Relaxed structures: I4/mcm Ba3SiO5(112) on Pn-3m Cu2O(110)

1 cell of Ba3SiO5(112) on 3 of Cu2O(110), with [11-1] along [1-11]; the film is strained by +1.3% and −3.5% in the plane and +0.7% along its normal. The learned potential PET-MAD placed the film on the substrate, for up to three pairs of terminations. DFT then relaxed up to 6 Å on each side of the interface, with the rest of the substrate held and the rest of the film rigid, and the same atoms of each slab alone.

The interface (30 Ba, 96 Cu, 98 O and 10 Si atoms), relaxed in r2SCAN+rVV10:
234
Lattice="4.2398 5.996 0 -8.4796 5.996 0 0 0 56" pbc="T T F"
Cu -2.422 3.002 6.744
Cu 1.818 3.002 6.744
Cu -2.422 8.998 6.744
O -4.191 3.002 7.397
O 0.049 3.002 7.397
O -6.235 6.001 7.426
O -1.995 6.001 7.426
O 2.245 6.001 7.426
O -4.191 8.998 7.397
Cu -0.877 1.411 7.555
Cu -5.115 4.595 7.559
Cu -0.875 4.595 7.559
Cu -5.117 7.407 7.555
Cu -0.877 7.407 7.555
Cu -5.115 10.591 7.559
Cu -7.337 6.001 8.873
Cu -3.097 6.001 8.873
Cu 1.143 6.001 8.873
Cu -3.316 2.997 9.06
Cu 0.923 2.997 9.06
Cu -3.316 8.993 9.06
Cu -1 1.518 10.416
O -2.087 3.004 10.44
Cu -5.236 4.486 10.411
Cu -0.996 4.486 10.411
O -8.429 6.001 10.373
O -4.189 6.001 10.373
O 0.05 6.001 10.373
Cu -5.24 7.514 10.416
Cu -1 7.514 10.416
O -6.327 9 10.44
O -2.087 9 10.44
Cu -5.236 10.482 10.411
Cu -3.18 2.998 11.895
Cu 1.06 2.998 11.895
Cu -7.42 5.996 11.895
Cu -3.18 5.996 11.895
Cu 1.06 5.996 11.895
Cu -3.18 8.994 11.895
Cu -1.06 1.499 13.394
O -4.24 2.998 13.394
O 0 2.998 13.394
Cu -5.3 4.497 13.394
Cu -1.06 4.497 13.394
Cu 3.18 4.497 13.394
O -6.36 5.996 13.394
O -2.12 5.996 13.394
O 2.12 5.996 13.394
Cu -5.3 7.495 13.394
Cu -1.06 7.495 13.394
O -4.24 8.994 13.394
Cu -3.18 2.998 14.893
Cu 1.06 2.998 14.893
Cu -7.42 5.996 14.893
Cu -3.18 5.996 14.893
Cu 1.06 5.996 14.893
Cu -3.18 8.994 14.893
O 0 0 16.392
Cu -1.06 1.499 16.392
O -2.12 2.998 16.392
O 2.12 2.998 16.392
Cu -5.3 4.497 16.392
Cu -1.06 4.497 16.392
Cu 3.18 4.497 16.392
O -4.24 5.996 16.392
O 0 5.996 16.392
Cu -5.3 7.495 16.392
Cu -1.06 7.495 16.392
O -2.12 8.994 16.392
Cu -3.18 2.998 17.891
Cu 1.06 2.998 17.891
Cu -7.42 5.996 17.891
Cu -3.18 5.996 17.891
Cu 1.06 5.996 17.891
Cu -3.18 8.994 17.891
Cu -1.06 1.499 19.39
O -4.24 2.998 19.39
O 0 2.998 19.39
Cu -5.3 4.497 19.39
Cu -1.06 4.497 19.39
Cu 3.18 4.497 19.39
O -6.36 5.996 19.39
O -2.12 5.996 19.39
O 2.12 5.996 19.39
Cu -5.3 7.495 19.39
Cu -1.06 7.495 19.39
O -4.24 8.994 19.39
Cu -3.18 2.998 20.889
Cu 1.06 2.998 20.889
Cu -7.42 5.996 20.889
Cu -3.18 5.996 20.889
Cu 1.06 5.996 20.889
Cu -3.18 8.994 20.889
O 0 0 22.388
Cu -1.06 1.499 22.388
O -2.12 2.998 22.388
O 2.12 2.998 22.388
Cu -5.3 4.497 22.388
Cu -1.06 4.497 22.388
Cu 3.18 4.497 22.388
O -4.24 5.996 22.388
O 0 5.996 22.388
Cu -5.3 7.495 22.388
Cu -1.06 7.495 22.388
O -2.12 8.994 22.388
Cu -3.18 2.998 23.887
Cu 1.06 2.998 23.887
Cu -7.42 5.996 23.887
Cu -3.18 5.996 23.887
Cu 1.06 5.996 23.887
Cu -3.18 8.994 23.887
Cu -1.059 1.489 25.279
O -0.031 3.02 25.34
Cu -1.057 4.545 25.318
O 2.16 5.948 25.333
Cu -5.253 10.433 25.317
Cu -5.314 4.509 25.354
O -6.353 6.016 25.377
O -2.138 6.032 25.392
Cu -5.252 7.491 25.387
Cu -1.071 7.513 25.375
O -0.023 9.007 25.366
O -4.142 8.959 25.453
Cu -3.109 3.042 26.79
Cu 1.042 2.958 26.84
Cu -7.509 5.955 26.812
Cu 1.099 6.068 26.847
Cu -3.23 5.939 26.877
Cu -3.286 8.867 27.111
Cu 2.94 4.489 27.897
Cu -1.041 1.53 27.969
Cu -0.944 4.648 27.983
O -1.95 3.114 28.176
O -4.459 5.744 28.244
O 4.043 5.922 28.206
Cu -5.386 7.331 28.173
Cu -5.546 4.237 28.271
Cu -1.241 7.531 28.349
O -6.356 8.888 28.347
O 0.038 6.199 28.35
O -2.443 8.865 28.771
Cu 1.058 2.244 29.671
Cu -4.179 5.616 30.028
Cu -0.076 5.765 30.151
Ba -3.879 10.763 30.529
Ba -2.047 3.266 30.738
O 0.04 1.584 31.011
Ba -2.286 7.7 31.619
O -3.72 5.366 31.788
O -0.486 5.354 31.842
O 0.116 8.723 32.11
O -1.957 10.369 32.099
O -4.524 8.895 32.276
Si -4.662 4.201 32.522
Si -0.277 1.234 32.59
O 3.112 5.866 32.625
Ba 1.609 3.834 32.669
O -1.096 2.499 33.216
O -7.371 7.096 33.407
O -4.436 4.428 34.112
Ba -1.769 4.878 34.241
Ba -4.927 7.093 34.203
Ba 0.9 7.457 34.362
Ba -3.419 10.465 34.363
O -2.084 7.721 34.533
O 0.579 4.848 35.462
O -5.747 9.326 35.479
Ba 0.235 2.053 35.752
O 2.962 5.975 35.892
O -2.214 3.145 36.141
Si 2.055 4.653 36.159
O -6.408 6.139 36.242
Si -2.217 7.591 36.172
O -3.15 6.3 36.486
Ba -4.606 4.223 36.683
O -0.729 7.408 36.847
O -2.881 8.928 36.861
O 1.951 4.489 37.8
Ba -1.06 4.763 38.079
Ba 1.649 7.347 38.083
Ba -5.274 7.737 38.083
Ba -3.747 11.151 38.082
O 0.194 2.015 38.367
O -3.451 3.574 39.307
O -5.607 5.087 39.316
Ba -1.731 8.278 39.481
O -3.189 6.204 39.68
Si 0.099 1.874 39.998
Si -4.121 4.904 39.984
O 0.108 6.389 39.993
O -4.129 9.386 39.993
O 3.404 6.574 40.301
Ba 1.948 4.497 40.499
O -0.567 3.206 40.676
O -6.894 7.683 40.663
O -4.214 4.763 41.615
Ba -1.433 5.429 41.898
Ba -4.517 7.621 41.899
Ba 1.279 8.011 41.898
Ba -2.986 11.033 41.895
O -1.732 8.286 42.182
O 0.947 5.361 43.132
O -5.377 9.844 43.123
Ba 0.583 2.556 43.296
O 3.364 6.478 43.495
O -1.815 3.665 43.809
Si 2.433 5.179 43.8
O -6.058 6.663 43.808
Si -1.827 8.144 43.813
O -2.741 6.828 44.102
Ba -4.237 4.752 44.261
O -0.352 7.954 44.501
O -2.514 9.463 44.504
O 2.323 5.043 45.443
Ba -2.184 1.901 45.632
Ba -4.91 8.279 45.617
Ba -0.715 5.368 45.718
Ba -7.565 5.668 45.84
O 0.61 2.382 45.918
O -2.953 4.201 46.733
O -5.13 5.666 46.691
Ba -1.354 8.866 47.236
O -2.863 6.837 47.346
Si -3.708 5.452 47.472
Si 0.508 2.47 47.557
O 0.651 7.301 47.809
O -3.835 9.725 47.787
O -0.495 1.268 48.01
O -0.139 3.906 47.983
Ba 2.255 5.159 48.133
O -6.481 8.375 48.185
O -3.951 5.067 49.03
Ba -2.323 2.993 49.097
Ba -4.393 7.891 49.254

The strained slab of I4/mcm Ba3SiO5(112) alone (30 Ba, 50 O and 10 Si atoms), relaxed in r2SCAN+rVV10:
90
Lattice="4.2398 5.996 0 -8.4796 5.996 0 0 0 32" pbc="T T F"
Ba -3.866 10.913 6.745
Ba -1.69 3.758 6.916
O -0.033 1.715 6.972
O -6 4.398 7.786
Ba -2.029 7.632 7.869
O -3.868 2.866 8.018
O -3.503 5.503 7.988
O -0.436 5.467 8.173
O -4.415 9.071 8.215
Si -4.518 4.309 8.436
Si -0.291 1.33 8.532
O 3.092 5.949 8.639
Ba 1.591 3.912 8.79
O -1.049 2.581 9.267
O -7.359 7.102 9.32
O -4.632 4.394 10.072
Ba -4.917 7.111 10.157
Ba 0.943 7.42 10.276
Ba -1.828 4.886 10.366
Ba -3.333 10.494 10.375
O -2.097 7.734 10.547
O 0.604 4.839 11.473
O -5.722 9.325 11.476
Ba 0.241 2.044 11.744
O 2.994 5.959 11.897
O -2.219 3.117 12.195
Si 2.076 4.647 12.169
O -6.399 6.146 12.218
Si -2.212 7.592 12.189
O -3.146 6.297 12.492
Ba -4.602 4.22 12.69
O -0.725 7.406 12.854
O -2.877 8.925 12.868
O 1.955 4.487 13.807
Ba -1.056 4.76 14.086
Ba 1.653 7.345 14.09
Ba -5.27 7.734 14.089
Ba -3.743 11.148 14.089
O 0.198 2.013 14.373
O -3.447 3.571 15.314
O -5.603 5.084 15.323
Ba -1.728 8.275 15.488
O -3.186 6.201 15.687
Si 0.103 1.871 16.004
Si -4.117 4.902 15.991
O 0.112 6.386 15.999
O -4.125 9.384 16
O 3.408 6.572 16.308
Ba 1.952 4.494 16.506
O -0.563 3.203 16.683
O -6.891 7.68 16.67
O -4.211 4.761 17.622
Ba -1.429 5.426 17.904
Ba -4.513 7.619 17.906
Ba 1.283 8.008 17.905
Ba -2.982 11.03 17.901
O -1.728 8.283 18.189
O 0.951 5.359 19.139
O -5.373 9.841 19.13
Ba 0.586 2.554 19.303
O 3.368 6.475 19.502
O -1.811 3.662 19.816
Si 2.437 5.176 19.807
O -6.054 6.661 19.815
Si -1.823 8.142 19.82
O -2.737 6.825 20.109
Ba -4.233 4.75 20.268
O -0.348 7.951 20.508
O -2.51 9.461 20.511
O 2.327 5.041 21.45
Ba -2.181 1.898 21.638
Ba -4.906 8.276 21.624
Ba -0.711 5.365 21.725
Ba -7.561 5.665 21.846
O 0.613 2.38 21.924
O -2.949 4.198 22.739
O -5.126 5.663 22.698
Ba -1.35 8.863 23.243
O -2.859 6.834 23.353
Si -3.704 5.45 23.479
Si 0.512 2.468 23.564
O 0.655 7.299 23.816
O -3.831 9.722 23.793
O -0.491 1.265 24.017
O -0.135 3.904 23.99
Ba 2.259 5.157 24.14
O -6.477 8.372 24.192
O -3.947 5.065 25.037
Ba -2.319 2.991 25.104
Ba -4.389 7.888 25.26
